Relaxed structures: CsLiMgS2

In CsLiMgS2, every Cs atom was replaced by K or Rb. Each began in the structure of CsLiMgS2, and the atoms and the lattice relaxed within its symmetry.

CsLiMgS2 (I-4m2), relaxed in LDA (GPAW):
{"group": "I-4m2", "cell": {"a": 4.103, "c": 13.651}, "sites": [["Cs", "2a", 0, 0, 0], ["Li", "2d", 0, 0.5, 0.75], ["Mg", "2c", 0, 0.5, 0.25], ["S", "4e", 0, 0, 0.3454]]}

CsLiMgS2 (I-4m2), relaxed in LAK (VASP):
{"group": "I-4m2", "cell": {"a": 4.195, "c": 14.254}, "sites": [["Cs", "2a", 0, 0, 0], ["Li", "2d", 0, 0.5, 0.75], ["Mg", "2c", 0, 0.5, 0.25], ["S", "4e", 0, 0, 0.3401]]}

CsLiMgS2 (I-4m2), relaxed in TM (VASP):
{"group": "I-4m2", "cell": {"a": 4.153, "c": 13.924}, "sites": [["Cs", "2a", 0, 0, 0], ["Li", "2d", 0, 0.5, 0.75], ["Mg", "2c", 0, 0.5, 0.25], ["S", "4e", 0, 0, 0.3433]]}

KLiMgS2 (I-4m2), relaxed in LDA (GPAW):
{"group": "I-4m2", "cell": {"a": 3.999, "c": 12.874}, "sites": [["K", "2a", 0, 0, 0], ["Li", "2d", 0, 0.5, 0.75], ["Mg", "2c", 0, 0.5, 0.25], ["S", "4e", 0, 0, 0.3552]]}

KLiMgS2 (I-4m2), relaxed in LAK (VASP):
{"group": "I-4m2", "cell": {"a": 4.079, "c": 13.32}, "sites": [["K", "2a", 0, 0, 0], ["Li", "2d", 0, 0.5, 0.75], ["Mg", "2c", 0, 0.5, 0.25], ["S", "4e", 0, 0, 0.3506]]}

KLiMgS2 (I-4m2), relaxed in TM (VASP):
{"group": "I-4m2", "cell": {"a": 4.043, "c": 13.118}, "sites": [["K", "2a", 0, 0, 0], ["Li", "2d", 0, 0.5, 0.75], ["Mg", "2c", 0, 0.5, 0.25], ["S", "4e", 0, 0, 0.3534]]}

RbLiMgS2 (I-4m2), relaxed in LDA (GPAW):
{"group": "I-4m2", "cell": {"a": 4.047, "c": 13.193}, "sites": [["Li", "2d", 0, 0.5, 0.75], ["Mg", "2c", 0, 0.5, 0.25], ["Rb", "2a", 0, 0, 0], ["S", "4e", 0, 0, 0.3509]]}

RbLiMgS2 (I-4m2), relaxed in LAK (VASP):
{"group": "I-4m2", "cell": {"a": 4.13, "c": 13.653}, "sites": [["Li", "2d", 0, 0.5, 0.75], ["Mg", "2c", 0, 0.5, 0.25], ["Rb", "2a", 0, 0, 0], ["S", "4e", 0, 0, 0.3463]]}

RbLiMgS2 (I-4m2), relaxed in TM (VASP):
{"group": "I-4m2", "cell": {"a": 4.093, "c": 13.443}, "sites": [["Li", "2d", 0, 0.5, 0.75], ["Mg", "2c", 0, 0.5, 0.25], ["Rb", "2a", 0, 0, 0], ["S", "4e", 0, 0, 0.349]]}

RbLiMgS2 (I-4m2), held on the lattice of CsLiMgS2, relaxed in r2SCAN (VASP):
{"group": "I-4m2", "cell": {"a": 4.19, "c": 14.154}, "sites": [["Li", "2d", 0, 0.5, 0.75], ["Mg", "2c", 0, 0.5, 0.25], ["Rb", "2a", 0, 0, 0], ["S", "4e", 0, 0, 0.3428]]}

RbLiMgS2 (I-4m2), held on the lattice of CsLiMgS2, relaxed in PBEsol (Quantum ESPRESSO):
{"group": "I-4m2", "cell": {"a": 4.158, "c": 13.879}, "sites": [["Li", "2d", 0, 0.5, 0.75], ["Mg", "2c", 0, 0.5, 0.25], ["Rb", "2a", 0, 0, 0], ["S", "4e", 0, 0, 0.3456]]}

RbLiMgS2 (I-4m2), held on the lattice of CsLiMgS2, relaxed in LDA (GPAW):
{"group": "I-4m2", "cell": {"a": 4.103, "c": 13.651}, "sites": [["Li", "2d", 0, 0.5, 0.75], ["Mg", "2c", 0, 0.5, 0.25], ["Rb", "2a", 0, 0, 0], ["S", "4e", 0, 0, 0.3473]]}

RbLiMgS2 (I-4m2), held on the lattice of CsLiMgS2, relaxed in LAK (VASP):
{"group": "I-4m2", "cell": {"a": 4.195, "c": 14.255}, "sites": [["Li", "2d", 0, 0.5, 0.75], ["Mg", "2c", 0, 0.5, 0.25], ["Rb", "2a", 0, 0, 0], ["S", "4e", 0, 0, 0.3421]]}

RbLiMgS2 (I-4m2), held on the lattice of CsLiMgS2, relaxed in TM (VASP):
{"group": "I-4m2", "cell": {"a": 4.153, "c": 13.925}, "sites": [["Li", "2d", 0, 0.5, 0.75], ["Mg", "2c", 0, 0.5, 0.25], ["Rb", "2a", 0, 0, 0], ["S", "4e", 0, 0, 0.3454]]}
